Relaxed structures from a DFT study of a free-standing (001) film of 6 cation layers cut from monoclinic (P21/c) HfO2; with 1 × (O replaced by NH) on each face per 26 Å² cell

They can include metastable forms, forms that only their symmetry keeps from distorting, and reference structures, such as a clean host or a free molecule. Many lattices were held, and may come from another functional. Learned potentials proposed many of the starting structures, and made any amorphous part.

A film (2 H, 12 Hf, 2 N and 22 O atoms), relaxed in r2SCAN+rVV10:
38
Lattice="5.0868 0 0 0 5.1829 0 0 0 31.4" pbc="T T F"
H 4.13 1.488 6.986
N 4.026 1.44 7.999
O 1.263 4.106 8.425
Hf 2.752 0.174 9.041
Hf 0.076 2.742 9.273
O 1.562 1.519 9.802
O 3.598 3.856 10.196
O 3.957 1.212 10.644
O 0.844 3.542 11.18
Hf 2.49 2.368 11.579
Hf 4.73 4.96 11.959
O 1.272 0.951 12.359
O 3.158 3.872 12.909
O 3.614 1.342 13.231
O 0.395 4.261 13.837
Hf 2.071 0.226 14.187
Hf 4.286 2.812 14.597
O 0.87 1.672 14.945
O 2.726 3.918 15.555
O 3.198 1.264 15.845
O 5.054 3.51 16.455
Hf 1.639 2.37 16.804
Hf 3.854 4.956 17.214
O 0.443 0.921 17.563
O 2.311 3.84 18.169
O 2.767 1.311 18.492
O 4.653 4.231 19.041
Hf 1.195 0.223 19.441
Hf 3.435 2.815 19.822
O 5.081 1.64 20.221
O 1.969 3.971 20.756
O 2.327 1.328 21.204
O 4.363 3.664 21.598
Hf 0.763 2.441 22.128
Hf 3.174 5.01 22.359
O 4.662 1.077 22.976
N 1.899 3.744 23.401
H 1.794 3.697 24.414

A film (2 H, 12 Hf, 2 N and 22 O atoms), relaxed in r2SCAN+rVV10:
38
Lattice="5.0868 0 0 0 5.1829 0 0 0 31.1" pbc="T T F"
H 4.111 1.47 6.984
N 4.003 1.424 7.996
O 1.24 4.091 8.426
Hf 2.73 0.158 9.039
Hf 0.052 2.726 9.271
O 1.54 1.503 9.799
O 3.575 3.839 10.194
O 3.934 1.195 10.641
O 0.82 3.524 11.178
Hf 2.467 2.351 11.576
Hf 4.707 4.942 11.956
O 1.249 0.934 12.357
O 3.136 3.854 12.905
O 3.592 1.324 13.229
O 0.375 4.24 13.832
Hf 2.049 0.207 14.185
Hf 4.265 2.794 14.594
O 0.845 1.648 14.948
O 2.706 3.898 15.549
O 3.175 1.245 15.846
O 5.038 3.502 16.448
Hf 1.618 2.355 16.803
Hf 3.832 4.936 17.213
O 0.408 0.923 17.58
O 2.294 3.824 18.155
O 2.744 1.292 18.496
O 4.638 4.203 19.042
Hf 1.169 0.212 19.442
Hf 3.42 2.789 19.826
O 5.05 1.601 20.275
O 1.934 3.946 20.714
O 2.321 1.301 21.219
O 4.307 3.624 21.62
Hf 0.751 2.433 22.137
Hf 3.067 4.93 22.381
N 4.683 0.986 23.134
O 1.871 3.657 23.305
H 4.926 0.827 24.116
